Relaxed crystal structures

SrNi2As4 (I4/mmm), relaxed in r2SCAN:
{"group": "I4/mmm", "cell": {"a": 7.115, "c": 5.656}, "sites": [["Sr", "2a", 0, 0, 0], ["Ni", "4d", 0, 0.5, 0.25], ["As", "8j", 0.2526, 0.5, 0]]}

SrNi2Sb4 (I4/mmm), relaxed in r2SCAN:
{"group": "I4/mmm", "cell": {"a": 8.103, "c": 5.744}, "sites": [["Sr", "2a", 0, 0, 0], ["Ni", "4d", 0, 0.5, 0.25], ["Sb", "8j", 0.2467, 0.5, 0]]}

SrNi9 (P-3), relaxed in r2SCAN:
{"group": "P-3", "cell": {"a": 4.243, "c": 28.592}, "sites": [["Sr", "1a", 0, 0, 0], ["Sr", "2d", "1/3", "2/3", 0.1292], ["Ni", "1b", 0, 0, 0.5], ["Ni", "2d", "1/3", "2/3", 0.5], ["Ni", "6g", 0.3335, 0.0001, 0.5704], ["Ni", "6g", 0.6667, 0.0006, 0.6408], ["Ni", "2c", 0, 0, 0.711], ["Ni", "2d", "1/3", "2/3", 0.711], ["Ni", "2d", "1/3", "2/3", 0.2882], ["Ni", "6g", 0.3269, -0.0064, 0.7814]]}

SrNi9 (P-6), relaxed in r2SCAN:
{"group": "P-6", "cell": {"a": 4.238, "c": 28.557}, "sites": [["Sr", "1a", 0, 0, 0], ["Sr", "2h", "1/3", "2/3", 0.1292], ["Ni", "2g", 0, 0, 0.2152], ["Ni", "2i", "2/3", "1/3", 0.2154], ["Ni", "2h", "1/3", "2/3", 0.2221], ["Ni", "6l", 0.3333, 0.0049, 0.2881], ["Ni", "6l", 0.6658, -0.0009, 0.3587], ["Ni", "2g", 0, 0, 0.429], ["Ni", "2h", "1/3", "2/3", 0.4293], ["Ni", "2i", "2/3", "1/3", 0.429], ["Ni", "3k", 0.3333, 0.0003, 0.5]]}

SrNi9 (P-1), relaxed in r2SCAN:
{"group": "P-1", "cell": {"a": 4.229, "b": 4.227, "c": 18.997, "alpha": 87.77, "beta": 94.27, "gamma": 119.99}, "sites": [["Sr", "2i", 0.3673, 0.6662, 0.1], ["Ni", "2i", 0.0776, 0.0023, 0.2303], ["Ni", "2i", 0.7442, 0.3357, 0.2302], ["Ni", "2i", 0.4143, 0.6691, 0.2404], ["Ni", "2i", 0.4472, 0.0061, 0.3403], ["Ni", "2i", 0.1091, 0.33, 0.3402], ["Ni", "2i", 0.7853, 0.6682, 0.3402], ["Ni", "2i", 0.815, -0.0003, 0.4469], ["Ni", "2i", 0.1499, 0.6672, 0.4469], ["Ni", "2i", 0.4823, 0.3347, 0.4465]]}

SrNi3As3 (Pm-3n), relaxed in r2SCAN:
{"group": "Pm-3n", "cell": {"a": 6.445}, "sites": [["Sr", "2a", 0, 0, 0], ["Ni", "6c", 0.25, 0, 0.5], ["As", "6d", 0.25, 0.5, 0]]}

SrNi3As3 (Pm-3), relaxed in r2SCAN:
{"group": "Pm-3", "cell": {"a": 6.401}, "sites": [["Sr", "1a", 0, 0, 0], ["Sr", "1b", 0.5, 0.5, 0.5], ["Ni", "6f", 0.2064, 0, 0.5], ["As", "6g", 0.2856, 0.5, 0]]}

SrNi3Sb3 (Pm-3), relaxed in r2SCAN:
{"group": "Pm-3", "cell": {"a": 6.878}, "sites": [["Sr", "1a", 0, 0, 0], ["Sr", "1b", 0.5, 0.5, 0.5], ["Ni", "6f", 0.2113, 0, 0.5], ["Sb", "6g", 0.2817, 0.5, 0]]}

SrNi3Sb3 (R-3c), relaxed in r2SCAN:
{"group": "R-3c", "cell": {"a": 9.398, "c": 11.633}, "sites": [["Sr", "6b", 0, 0, 0], ["Ni", "18e", 0.1776, 0, 0.25], ["Sb", "18e", 0.6977, 0, 0.25]]}

SrNi3Sb2As (P42/mmc), relaxed in r2SCAN:
{"group": "P4_2/mmc", "cell": {"a": 6.512, "c": 7.216}, "sites": [["Sr", "2c", 0, 0.5, 0], ["Ni", "2e", 0, 0, 0.25], ["Ni", "4k", 0.3003, 0.5, 0.5], ["Sb", "4j", 0.261, 0, 0], ["As", "2f", 0.5, 0.5, 0.25]]}
